Relaxed structures from a DFT study of an O vacancy holding one H in amorphous In-Ga-Zn oxide (In:Ga:Zn = 3:2:1)

They can include metastable forms and reference structures, such as a clean host or a free molecule. Learned potentials proposed many of the starting structures, and made any amorphous part.

A periodic cell (Ga24HIn36O101Zn12, charge +1), relaxed in r2SCAN:
174
Lattice="13.0751 0 0 0 13.0751 0 0 0 13.0751" pbc="T T T"
O 6.478 2.982 0.088
O 11.717 0.394 0.405
In 7.81 7.407 0.367
In 8.187 1.91 0.591
In 12.194 2.379 0.627
Zn 2.293 2.855 0.736
Zn 12.597 7.409 0.723
O 1.158 1.201 0.794
O 4.177 6.054 0.835
In 9.395 4.733 0.886
O 6.003 8.558 0.905
O 0.95 11.649 0.991
In 7.125 12.099 1.023
O 0.444 3.855 1.107
O 10.681 11.122 1.086
O 7.423 5.506 1.239
In 5.603 4.457 1.313
O 3.182 9.071 1.297
O 3.623 12.998 1.452
Ga 4.483 7.718 1.592
In 12.542 10.244 1.565
Ga 9.578 9.634 1.694
O 9.098 0.439 1.783
O 11.181 8.417 1.803
O 6.596 0.823 2.001
O 3.933 3.126 2.038
Ga 1.864 12.983 2.025
Zn 4.742 1.274 2.243
O 0.604 6.858 2.266
O 7.979 10.768 2.282
O 10.924 5.081 2.406
O 8.548 8.073 2.379
In 10.962 12.902 2.41
O 8.631 3.204 2.469
Ga 3.353 10.299 2.728
In 0.022 4.943 2.775
O 11.775 2.04 2.874
In 6.756 9.1 2.987
O 5.149 10.617 2.967
H 12.535 12.321 3.068
In 10.257 7.015 3.218
O 5.322 7.545 3.274
Zn 10.367 3.449 3.418
O 2.305 11.683 3.404
O 1.571 1.139 3.502
O 5.635 4.645 3.481
In 8.134 1.058 3.561
O 0.014 9.865 3.594
O 1.783 4.243 3.677
Zn 7.633 4.477 3.695
O 10.086 10.09 3.661
Ga 3.639 4.095 3.793
In 1.045 7.978 3.862
O 2.854 9.021 3.977
Zn 8.645 11.285 4.149
O 4.672 0.549 4.248
Ga 12.975 1.566 4.18
O 8.97 5.757 4.306
O 9.869 12.95 4.287
Ga 5.358 6.258 4.611
Ga 11.479 9.545 4.635
Ga 2.95 1.091 4.712
In 5.536 11.652 4.704
O 7.436 2.575 4.836
O 11.641 7.72 4.763
O 7.21 9.95 4.89
In 0.777 11.543 4.865
O 12.364 5.009 4.974
O 3.698 5.613 5.024
O 7.293 12.7 4.968
O 3.652 2.764 5.159
O 10.325 2.784 5.231
O 12.669 0.168 5.437
Zn 1.354 4.309 5.496
In 5.574 1.984 5.701
O 0.239 2.623 5.691
O 1.388 7.437 5.785
Ga 3.03 9.373 5.757
O 6.579 6.14 5.937
O 11.973 10.706 5.988
O 2.224 0.171 6.128
Ga 11.718 3.626 6.07
O 4.246 10.87 6.117
Ga 8.706 2.682 6.236
In 10.744 12.594 6.167
In 8.665 6.354 6.295
O 1.596 10.338 6.362
In 12.587 6.601 6.451
Ga 8.089 9.755 6.524
O 4.113 8.191 6.595
O 9.126 8.336 6.784
O 8.64 4.316 6.934
O 9.209 11.259 6.874
Zn 0.71 1.113 6.976
In 2.988 6.41 7.005
O 5.54 0.263 7.131
O 8.965 1.086 7.095
O 1.16 5.143 7.192
In 7.514 12.562 7.222
O 6.226 2.937 7.394
O 10.612 6.278 7.469
In 3.501 12.358 7.535
Zn 6.339 4.938 7.588
O 6.813 10.533 7.614
In 0.061 10.035 7.75
O 11.615 3.744 7.86
In 5.056 9.54 7.883
O 4.47 5.326 8.054
O 12.803 7.944 8.072
O 11.085 12.964 8.227
In 10.573 8.074 8.564
O 0.54 1.731 8.744
In 9.701 4.626 8.706
O 7.757 5.948 8.693
In 0.432 3.898 8.802
O 0.91 11.739 8.795
O 3.53 0.801 8.932
In 5.456 1.647 8.873
O 11.379 10.032 8.891
O 3.623 10.743 8.872
Zn 9.927 11.304 8.928
Ga 9.704 1.041 9.014
O 2.633 7.346 8.956
O 5.631 8.032 9.182
O 8.395 12.692 9.274
O 9.319 2.718 9.538
O 2.418 3.637 9.495
Ga 4.014 4.518 9.616
Ga 7.311 7.378 9.713
O 8.836 8.483 9.689
In 12.621 0.11 9.779
In 0.784 7.288 9.955
Ga 2.121 10.903 9.956
O 5.224 3.268 10.137
Ga 4.089 7.488 10.063
In 2.373 1.79 10.345
O 0.248 5.327 10.285
O 1.014 9.413 10.349
O 10.342 4.936 10.606
O 11.569 7.765 10.607
O 5.989 0.603 10.654
O 10.747 0.793 10.669
Ga 7.319 12.459 10.819
O 4.221 5.848 10.929
O 7.113 10.624 10.857
O 9.982 10.765 10.962
Zn 10.608 2.959 11.077
In 12.03 9.787 11.057
O 1.1 0.44 11.164
Ga 8.608 9.533 11.223
O 3.983 8.731 11.433
O 7.045 7.867 11.501
Ga 10.928 6.313 11.584
O 12.377 11.756 11.552
O 12.516 3.025 11.699
O 2.641 11.19 11.708
Zn 5.432 2.273 11.758
O 1.793 7.133 12.024
O 3.619 1.602 12.091
Ga 0.369 4.601 12.073
In 5.733 9.558 12.074
In 10.363 12.421 12.231
O 2.218 4.251 12.378
Ga 3.063 5.868 12.392
In 2.133 9.191 12.447
O 8.228 12.991 12.412
In 3.876 12.668 12.484
Ga 0.384 12.848 12.728
O 12.26 5.857 12.774
O 9.611 6.473 12.883
O 5.554 11.51 12.894
O 0.03 9.147 12.958
O 9.966 2.931 13.054
O 8.732 9.328 13.052

A periodic cell (Ga24HIn36O101Zn12, charge +1), relaxed in HSE06:
174
Lattice="13.0751 0 0 0 13.0751 0 0 0 13.0751" pbc="T T T"
O 6.452 2.957 0.12
O 11.706 0.406 0.395
In 7.812 7.4 0.354
In 8.177 1.927 0.623
In 12.168 2.385 0.635
Zn 12.602 7.412 0.742
O 1.157 1.22 0.799
O 4.181 6.057 0.837
Zn 2.181 2.96 0.92
In 9.389 4.742 0.904
O 6.008 8.558 0.899
O 0.931 11.674 0.983
In 7.133 12.103 1.002
O 10.683 11.125 1.084
O 0.367 3.835 1.232
O 7.412 5.502 1.203
In 5.599 4.463 1.314
O 3.182 9.064 1.301
O 3.611 12.996 1.464
Ga 4.493 7.721 1.587
In 12.538 10.255 1.551
Ga 9.58 9.629 1.682
O 9.096 0.467 1.802
O 11.174 8.416 1.804
O 6.598 0.802 2.004
Ga 1.851 12.989 2.02
O 3.922 3.146 2.068
Zn 4.742 1.281 2.229
O 0.593 6.865 2.3
O 7.973 10.771 2.258
O 10.896 5.093 2.434
O 8.538 8.075 2.362
In 10.95 12.901 2.401
O 8.627 3.222 2.468
Ga 3.349 10.29 2.729
In 13.07 4.979 2.846
O 11.752 1.986 2.885
In 6.759 9.105 2.97
O 5.14 10.607 2.972
H 12.521 12.294 3.051
In 10.228 7.026 3.222
O 5.328 7.556 3.27
Zn 10.37 3.413 3.407
O 2.281 11.664 3.386
O 1.577 1.134 3.507
O 5.643 4.661 3.474
In 8.125 1.028 3.574
O 0.009 9.842 3.573
O 10.081 10.071 3.645
O 1.792 4.271 3.69
Zn 7.639 4.484 3.696
Ga 3.642 4.114 3.818
In 1.071 7.986 3.874
O 2.862 9.029 3.998
Zn 8.647 11.266 4.138
Ga 12.973 1.538 4.176
O 4.679 0.555 4.251
O 8.929 5.804 4.316
O 9.873 12.93 4.288
Ga 5.37 6.267 4.603
Ga 11.476 9.522 4.606
Ga 2.958 1.093 4.713
In 5.541 11.662 4.676
O 7.442 2.551 4.832
O 11.596 7.706 4.771
In 0.765 11.509 4.837
O 7.212 9.938 4.871
O 12.36 4.995 4.996
O 3.72 5.627 5.037
O 7.295 12.679 4.956
O 3.668 2.763 5.154
O 10.319 2.782 5.235
O 12.691 0.13 5.42
Zn 1.346 4.296 5.508
In 5.58 1.995 5.693
O 0.226 2.6 5.678
O 1.351 7.363 5.765
Ga 3.066 9.438 5.76
O 6.566 6.161 5.949
O 11.965 10.677 5.965
O 2.264 0.179 6.14
Ga 11.714 3.603 6.077
O 4.263 10.909 6.106
In 10.764 12.547 6.144
Ga 8.699 2.689 6.238
In 8.647 6.356 6.311
O 1.568 10.313 6.328
In 12.564 6.591 6.456
Ga 8.07 9.749 6.511
O 4.077 8.232 6.634
O 9.076 8.325 6.827
O 9.201 11.25 6.838
O 8.686 4.325 6.927
Zn 0.731 1.095 6.962
In 2.972 6.431 7.008
O 5.587 0.294 7.121
O 8.931 1.102 7.111
O 1.178 5.124 7.205
In 7.532 12.555 7.21
O 6.224 2.976 7.361
O 10.609 6.296 7.481
In 3.581 12.403 7.523
Zn 6.295 4.977 7.599
O 6.795 10.537 7.593
In 0.047 10.025 7.729
O 11.644 3.767 7.859
In 5.056 9.543 7.919
O 4.422 5.329 8.071
O 12.805 7.944 8.065
O 11.097 12.97 8.184
In 10.564 8.072 8.577
O 0.552 1.72 8.727
In 9.719 4.628 8.699
O 7.742 5.943 8.695
In 0.461 3.882 8.794
O 3.618 10.777 8.847
O 0.875 11.707 8.804
O 3.584 0.852 8.885
In 5.507 1.699 8.852
O 11.374 10.017 8.877
Zn 9.953 11.309 8.915
Ga 9.718 1.038 8.99
O 2.63 7.351 8.968
O 5.622 8.027 9.195
O 8.446 12.656 9.254
O 9.361 2.718 9.523
O 2.403 3.62 9.587
Ga 3.994 4.512 9.633
Ga 7.308 7.368 9.724
O 8.841 8.456 9.723
In 12.628 0.111 9.763
In 0.781 7.289 9.942
Ga 2.113 10.887 9.938
O 5.24 3.294 10.129
Ga 4.08 7.481 10.081
In 2.419 1.738 10.339
O 0.256 5.328 10.258
O 1.016 9.4 10.351
O 6.136 0.669 10.568
O 10.761 0.769 10.639
O 10.337 4.962 10.594
O 11.572 7.775 10.612
Ga 7.372 12.459 10.8
O 4.187 5.84 10.944
O 7.135 10.626 10.868
O 10.012 10.752 10.97
Zn 10.588 2.981 11.084
In 12.05 9.79 11.051
O 1.08 0.463 11.157
Ga 8.632 9.539 11.223
O 3.996 8.746 11.432
O 7.023 7.845 11.508
Ga 10.923 6.325 11.588
O 12.385 11.757 11.551
Zn 5.48 2.246 11.723
O 12.482 3.054 11.738
O 2.626 11.173 11.693
O 3.707 1.484 11.994
Ga 0.351 4.621 12.03
O 1.803 7.145 12.009
In 5.754 9.547 12.07
In 10.382 12.421 12.21
Ga 3.045 5.868 12.414
In 2.138 9.183 12.439
O 8.253 12.974 12.417
O 2.154 4.283 12.48
In 3.854 12.608 12.523
Ga 0.374 12.874 12.723
O 12.272 5.875 12.76
O 9.61 6.461 12.887
O 5.564 11.499 12.886
O 0.044 9.153 12.968
O 8.74 9.307 13.042
O 9.934 2.945 13.063

A periodic cell (Ga24HIn36O101Zn12, net moment 1 μB), relaxed in r2SCAN:
174
Lattice="13.0751 0 0 0 13.0751 0 0 0 13.0751" pbc="T T T"
O 9.926 2.894 0.029
O 6.527 2.941 0.11
In 7.772 7.395 0.338
O 11.722 0.451 0.388
In 8.204 1.722 0.562
Zn 2.335 2.857 0.602
In 12.207 2.446 0.686
O 1.202 1.222 0.792
O 4.193 6.075 0.808
Zn 12.538 7.389 0.803
O 0.559 3.938 0.938
In 9.269 4.692 0.883
O 6.002 8.666 0.919
O 10.668 11.082 0.97
O 0.895 11.725 1.071
O 7.34 5.54 1.24
In 5.598 4.434 1.298
O 3.189 9.074 1.369
In 6.325 11.851 1.481
O 3.688 12.964 1.465
Ga 4.529 7.734 1.563
Ga 9.552 9.637 1.638
In 12.608 10.198 1.714
O 11.16 8.463 1.849
O 6.544 0.797 1.956
O 3.921 3.163 1.995
O 9.248 0.631 2.145
Ga 1.895 13.023 2.055
Zn 4.682 1.369 2.25
O 7.902 10.767 2.227
O 10.808 5.248 2.31
O 0.592 6.736 2.263
O 8.508 8.032 2.335
In 10.997 12.747 2.277
O 8.489 3.275 2.536
In 13.003 4.815 2.712
Ga 3.372 10.323 2.796
H 12.5 0.566 2.859
O 12.026 2.859 2.923
O 5.186 10.794 3.018
In 6.811 9.059 3.059
In 10.206 7.068 3.26
O 5.358 7.554 3.259
O 12.008 11.413 3.44
O 2.298 11.686 3.428
O 1.685 1.227 3.481
In 7.919 1.271 3.532
Zn 10.24 3.723 3.479
O 5.546 4.686 3.484
O 0.26 9.446 3.646
O 1.781 4.365 3.651
O 9.864 9.901 3.726
Ga 3.609 4.163 3.775
Zn 7.524 4.552 3.793
In 1.411 7.714 3.794
Ga 12.972 1.608 4.024
O 3.062 9 4.033
Zn 8.604 11.235 4.093
O 4.735 0.619 4.268
O 8.992 5.691 4.35
Ga 11.536 9.582 4.456
Ga 5.317 6.309 4.638
Ga 2.986 1.138 4.746
In 0.658 11.445 4.752
O 7.534 12.682 4.822
O 11.39 7.769 4.882
In 5.582 11.766 4.942
O 7.354 2.662 4.95
O 12.304 5.069 4.991
O 3.624 5.743 4.992
O 7.112 9.972 4.955
O 10.271 2.773 5.183
O 3.645 2.851 5.15
O 12.693 0.183 5.436
Zn 1.29 4.336 5.457
O 0.213 2.645 5.6
In 5.507 2.102 5.812
O 1.445 7.591 5.835
Ga 2.97 9.341 5.823
O 6.593 6.078 5.894
Ga 11.697 3.618 6.009
O 12.007 10.581 6.003
O 2.245 0.325 6.179
O 4.216 10.889 6.2
In 10.853 12.458 6.163
Ga 8.726 2.688 6.265
In 8.687 6.346 6.322
In 12.538 6.686 6.38
O 1.652 10.496 6.419
Ga 8.081 9.772 6.55
O 4.119 8.203 6.651
Zn 0.62 1.178 6.9
O 8.991 8.306 6.932
O 9.237 11.245 6.909
O 5.687 0.273 7
O 8.607 4.311 6.979
In 2.959 6.427 7.037
O 9.013 1.11 7.131
O 1.124 5.19 7.146
In 7.609 12.598 7.31
O 6.154 2.96 7.535
O 10.587 6.277 7.512
Zn 6.355 4.947 7.636
O 6.828 10.597 7.636
In 3.053 12.164 7.601
In 0.071 9.983 7.737
O 11.593 3.691 7.809
In 5.073 9.594 7.886
O 4.478 5.361 8.047
O 12.805 7.911 8.076
O 11.143 12.921 8.232
In 10.558 8.07 8.604
O 0.551 1.721 8.709
In 0.41 3.901 8.748
In 9.713 4.604 8.722
O 7.729 5.927 8.748
O 1.012 11.698 8.807
In 5.418 1.512 8.879
O 11.416 10.008 8.914
O 3.533 0.61 8.976
Ga 9.777 1.046 9.028
O 2.605 7.341 8.978
O 3.593 10.637 8.958
Zn 9.997 11.312 8.951
O 5.634 8.087 9.2
O 2.424 3.61 9.325
O 8.463 12.696 9.333
O 9.329 2.705 9.572
Ga 4.002 4.505 9.58
Ga 7.287 7.365 9.75
In 12.694 0.112 9.775
O 8.832 8.437 9.781
In 0.753 7.248 9.975
Ga 4.086 7.497 10.043
Ga 2.113 10.794 10.049
O 5.05 3.136 10.144
In 2.434 1.821 10.297
O 0.272 5.28 10.277
O 0.979 9.352 10.399
O 10.832 0.805 10.648
O 10.406 4.913 10.59
O 11.561 7.76 10.627
O 6.036 0.595 10.689
O 4.254 5.843 10.881
O 7.162 10.65 10.909
Ga 7.393 12.493 10.915
O 10.038 10.761 10.958
Zn 10.61 2.95 11.118
In 12.043 9.77 11.134
O 1.175 0.46 11.174
Ga 8.656 9.569 11.234
O 3.943 8.717 11.442
O 6.913 7.792 11.524
O 12.434 11.77 11.539
Ga 10.899 6.303 11.599
O 12.493 3.024 11.735
Zn 5.47 2.253 11.779
O 2.538 11.139 11.801
O 1.8 7.085 12.036
In 5.723 9.541 12.001
O 3.62 1.618 12.113
Ga 0.385 4.595 12.093
O 2.3 4.21 12.208
In 10.404 12.434 12.191
Ga 3.1 5.841 12.35
In 3.742 12.683 12.441
O 8.359 13.05 12.425
In 2.116 9.117 12.521
O 12.267 5.9 12.749
Ga 0.397 12.88 12.741
O 9.51 6.388 12.805
O 5.41 11.486 12.795
O 0.038 9.14 13.04
O 8.791 9.224 13.013

A periodic cell (Ga24HIn36O101Zn12, net moment 1 μB), relaxed in HSE06:
174
Lattice="13.0751 0 0 0 13.0751 0 0 0 13.0751" pbc="T T T"
O 9.898 2.904 0.04
O 6.507 2.905 0.142
In 7.785 7.389 0.324
O 11.716 0.459 0.378
In 8.204 1.714 0.564
In 12.207 2.443 0.692
Zn 2.286 2.916 0.695
O 1.203 1.237 0.79
O 4.206 6.075 0.814
Zn 12.558 7.391 0.827
In 9.269 4.695 0.897
O 6.013 8.652 0.916
O 0.514 3.953 0.969
O 10.662 11.086 0.964
O 0.883 11.742 1.056
O 7.339 5.529 1.195
In 5.605 4.433 1.3
O 3.203 9.069 1.365
In 6.307 11.831 1.497
O 3.675 12.969 1.466
Ga 4.542 7.732 1.565
Ga 9.561 9.626 1.634
In 12.595 10.21 1.693
O 11.162 8.46 1.857
O 6.547 0.766 1.964
O 3.929 3.172 2.008
Ga 1.885 13.023 2.049
O 9.258 0.652 2.156
Zn 4.686 1.366 2.241
O 7.884 10.755 2.22
O 10.788 5.23 2.342
O 0.584 6.72 2.304
O 8.51 8.023 2.321
In 10.994 12.749 2.262
O 8.485 3.271 2.548
H 12.514 0.553 2.834
In 12.995 4.809 2.752
Ga 3.364 10.308 2.792
O 12.036 2.833 2.928
O 5.171 10.789 3.022
In 6.83 9.042 3.053
In 10.19 7.058 3.268
O 5.359 7.569 3.266
O 12 11.408 3.408
O 2.277 11.663 3.406
O 1.696 1.21 3.486
In 7.91 1.252 3.532
Zn 10.252 3.644 3.453
O 5.559 4.699 3.476
O 0.242 9.446 3.622
O 1.784 4.343 3.663
O 9.86 9.894 3.703
Ga 3.614 4.169 3.791
Zn 7.541 4.548 3.801
In 1.38 7.726 3.818
Ga 12.984 1.583 4.031
O 3.037 9.001 4.042
Zn 8.595 11.225 4.085
O 4.741 0.603 4.276
O 8.935 5.759 4.37
Ga 11.523 9.564 4.43
Ga 5.319 6.306 4.631
Ga 2.999 1.135 4.746
In 0.639 11.415 4.716
O 7.516 12.674 4.808
O 7.362 2.638 4.949
O 11.384 7.76 4.868
O 7.111 9.961 4.942
In 5.592 11.758 4.924
O 12.312 5.06 5.01
O 3.634 5.74 4.997
O 3.682 2.838 5.132
O 10.271 2.78 5.199
O 12.732 0.151 5.416
Zn 1.281 4.332 5.469
O 0.199 2.63 5.599
In 5.522 2.086 5.811
O 1.39 7.514 5.826
Ga 3.015 9.416 5.811
O 6.561 6.108 5.92
Ga 11.699 3.61 6.019
O 11.999 10.563 5.975
In 10.859 12.44 6.118
O 2.29 0.36 6.207
O 4.225 10.924 6.197
Ga 8.723 2.696 6.269
In 8.65 6.355 6.352
In 12.513 6.68 6.387
O 1.636 10.492 6.386
Ga 8.07 9.772 6.545
O 4.076 8.241 6.677
Zn 0.632 1.168 6.889
O 8.969 8.309 6.942
O 9.223 11.242 6.893
O 5.726 0.301 7.022
O 8.635 4.32 6.98
In 2.933 6.449 7.041
O 8.961 1.14 7.169
O 1.146 5.162 7.168
In 7.62 12.591 7.317
O 6.112 2.997 7.513
O 10.579 6.3 7.521
Zn 6.303 4.98 7.644
O 6.804 10.596 7.613
In 3.069 12.187 7.61
In 0.062 9.976 7.704
O 11.622 3.723 7.814
In 5.066 9.594 7.911
O 4.427 5.38 8.071
O 12.804 7.916 8.072
O 11.148 12.93 8.187
In 10.554 8.078 8.612
O 0.553 1.715 8.7
In 9.741 4.606 8.711
O 7.714 5.944 8.733
In 0.436 3.895 8.756
O 1.007 11.68 8.796
In 5.438 1.55 8.871
O 11.424 10.004 8.898
O 3.581 10.649 8.94
Zn 10.022 11.321 8.932
O 3.568 0.623 8.962
Ga 9.786 1.047 9.011
O 2.595 7.354 8.99
O 5.623 8.09 9.21
O 8.495 12.676 9.324
O 2.421 3.586 9.397
O 9.377 2.711 9.566
Ga 3.992 4.5 9.599
Ga 7.287 7.376 9.745
In 12.693 0.108 9.752
O 8.831 8.445 9.784
In 0.75 7.246 9.971
Ga 2.103 10.778 10.036
O 5.094 3.169 10.139
Ga 4.075 7.494 10.055
In 2.448 1.773 10.294
O 0.286 5.28 10.278
O 0.978 9.342 10.409
O 6.117 0.631 10.636
O 10.847 0.778 10.618
O 10.386 4.945 10.582
O 11.555 7.774 10.627
O 4.234 5.844 10.894
O 7.175 10.662 10.941
Ga 7.431 12.503 10.902
O 10.058 10.751 10.958
Zn 10.598 2.978 11.127
In 12.056 9.771 11.127
O 1.143 0.471 11.164
Ga 8.669 9.577 11.237
O 3.958 8.735 11.439
O 6.922 7.795 11.522
O 12.437 11.764 11.534
Ga 10.9 6.315 11.603
Zn 5.493 2.237 11.758
O 12.464 3.048 11.767
O 2.535 11.132 11.784
O 3.661 1.546 12.049
O 1.819 7.101 12.034
In 5.739 9.534 12.01
Ga 0.375 4.606 12.101
In 10.42 12.432 12.169
O 2.28 4.228 12.273
Ga 3.097 5.847 12.369
O 8.393 13.071 12.407
In 2.125 9.117 12.516
In 3.731 12.648 12.466
O 12.281 5.93 12.734
Ga 0.386 12.893 12.732
O 9.525 6.38 12.823
O 5.401 11.468 12.816
O 0.055 9.145 13.05
O 8.805 9.21 13.009

A periodic cell (Ga24HIn36O101Zn12, charge -1), relaxed in r2SCAN:
174
Lattice="13.0751 0 0 0 13.0751 0 0 0 13.0751" pbc="T T T"
O 9.976 3.074 0.044
In 7.607 7.276 0.124
O 0.166 9.155 0.071
O 10.713 10.547 0.076
O 6.451 2.849 0.248
O 11.63 0.446 0.433
Zn 2.371 2.82 0.617
In 12.212 2.485 0.674
O 1.092 1.266 0.845
In 8.274 2.023 0.797
Zn 12.623 7.407 0.821
O 0.582 3.989 0.936
O 4.155 6.02 0.858
O 5.945 8.499 0.89
In 9.42 4.903 0.987
O 7.339 5.465 1.058
Ga 9.509 9.427 1.074
O 0.769 11.758 1.08
In 7.14 12.105 1.07
O 3.211 9.06 1.341
In 5.587 4.408 1.372
O 3.616 13.015 1.387
Ga 4.455 7.673 1.637
In 12.372 10.333 1.608
O 11.116 8.525 1.773
O 9.239 0.593 1.98
Ga 1.874 13.016 2.019
O 3.966 3.073 2.083
O 8.495 8.052 2.086
O 8.262 10.691 2.063
O 6.645 0.727 2.171
Zn 4.755 1.2 2.308
O 0.612 6.832 2.333
O 10.903 5.447 2.44
O 8.662 3.459 2.51
H 11.035 11.316 2.499
In 11.17 0.091 2.641
In 0.026 4.865 2.739
Ga 3.383 10.276 2.781
O 12.06 2.935 2.891
In 6.804 9.101 2.864
O 5.202 10.605 2.986
In 10.172 7.3 3.325
O 5.338 7.577 3.309
O 2.312 11.67 3.368
O 1.565 1.111 3.531
Zn 10.345 3.847 3.544
O 5.625 4.682 3.496
In 8.146 0.91 3.738
O 1.828 4.235 3.682
O 12.997 10.006 3.735
Ga 3.668 4.053 3.844
Zn 7.605 4.505 3.888
In 0.926 7.998 3.929
Zn 8.979 10.957 3.875
Ga 12.851 1.531 4.007
O 2.764 9.026 3.995
O 4.593 0.446 4.256
O 9.892 9.332 4.268
O 8.989 5.875 4.377
O 9.735 12.639 4.403
Ga 5.331 6.282 4.639
Ga 2.93 1.107 4.743
O 7.302 10.1 4.746
O 7.463 2.593 4.833
O 11.954 7.701 4.833
In 5.536 11.573 4.8
Ga 11.557 9.506 4.913
In 0.914 11.576 4.958
O 12.384 5.017 5.089
O 3.707 5.584 5.071
O 3.744 2.718 5.201
O 10.308 2.776 5.198
O 7.029 12.975 5.229
O 12.663 0.056 5.54
Zn 1.293 4.255 5.47
O 0.198 2.535 5.614
In 5.64 1.77 5.742
Ga 2.865 9.147 5.827
O 6.607 5.99 5.888
O 1.536 7.531 5.875
Ga 11.733 3.562 6.061
O 4.149 10.807 6.132
O 2.213 0.154 6.158
In 10.731 12.6 6.249
Ga 8.712 2.67 6.257
O 11.866 10.645 6.289
In 8.642 6.402 6.389
Ga 8.148 9.814 6.421
O 4.186 8.111 6.537
O 1.565 10.304 6.465
In 12.676 6.58 6.552
Zn 0.638 1.098 6.947
O 8.678 4.317 6.922
In 3.079 6.329 7.049
O 9.031 8.366 6.953
O 9.186 11.298 7.04
O 9.043 1.069 7.083
O 1.221 5.123 7.183
O 5.402 0.172 7.3
In 7.454 12.583 7.316
O 6.314 2.753 7.446
O 6.764 10.541 7.426
O 10.634 6.346 7.534
Zn 6.407 4.767 7.55
In 3.42 12.323 7.611
In 5.019 9.56 7.811
O 11.654 3.771 7.852
In 0.076 10.057 7.931
O 4.57 5.235 8.067
O 12.83 7.949 8.162
O 11.026 12.991 8.321
O 7.777 5.945 8.622
O 0.532 1.746 8.719
In 9.767 4.665 8.69
In 10.601 8.09 8.694
In 0.47 3.907 8.812
Zn 10.06 11.298 8.82
O 3.594 10.687 8.909
O 0.949 11.778 8.877
In 5.496 1.491 9.016
O 2.68 7.321 8.968
O 3.517 0.689 9.131
Ga 9.582 1.114 9.07
O 5.616 8.029 9.052
O 11.419 10.012 9.174
O 7.865 0.199 9.307
O 2.485 3.598 9.405
O 9.31 2.827 9.544
Ga 4.08 4.465 9.637
Ga 7.247 7.332 9.659
In 12.593 0.188 9.801
O 8.787 8.433 9.766
In 0.847 7.31 10.019
Ga 4.156 7.498 10.066
Ga 2.149 10.929 10.05
O 5.268 3.185 10.191
O 0.289 5.343 10.292
In 2.367 1.832 10.415
O 1.032 9.438 10.462
O 10.341 5.021 10.606
O 9.434 11.305 10.631
O 10.672 0.913 10.683
O 11.584 7.831 10.716
O 6.844 10.678 10.667
O 4.261 5.836 10.903
Ga 8.476 9.788 10.943
Ga 7.254 12.497 10.909
O 5.706 0.446 11.019
Zn 10.572 3.041 11.124
O 1.017 0.555 11.223
O 6.659 7.595 11.387
O 3.969 8.777 11.392
In 12.08 9.792 11.362
O 12.328 11.84 11.473
Ga 10.919 6.362 11.626
O 12.481 3.08 11.715
O 2.662 11.26 11.789
Zn 5.377 2.306 11.886
O 1.84 7.129 12.049
Ga 0.4 4.628 12.113
In 5.742 9.533 12.084
O 3.53 1.7 12.216
O 2.302 4.222 12.213
In 10.317 12.496 12.172
Ga 3.104 5.844 12.369
In 4.038 12.72 12.408
In 2.195 9.195 12.507
O 8.191 13.045 12.511
O 8.305 9.326 12.706
O 12.265 5.918 12.783
Ga 0.297 12.937 12.768
O 9.576 6.608 12.87
O 5.575 11.409 13.035
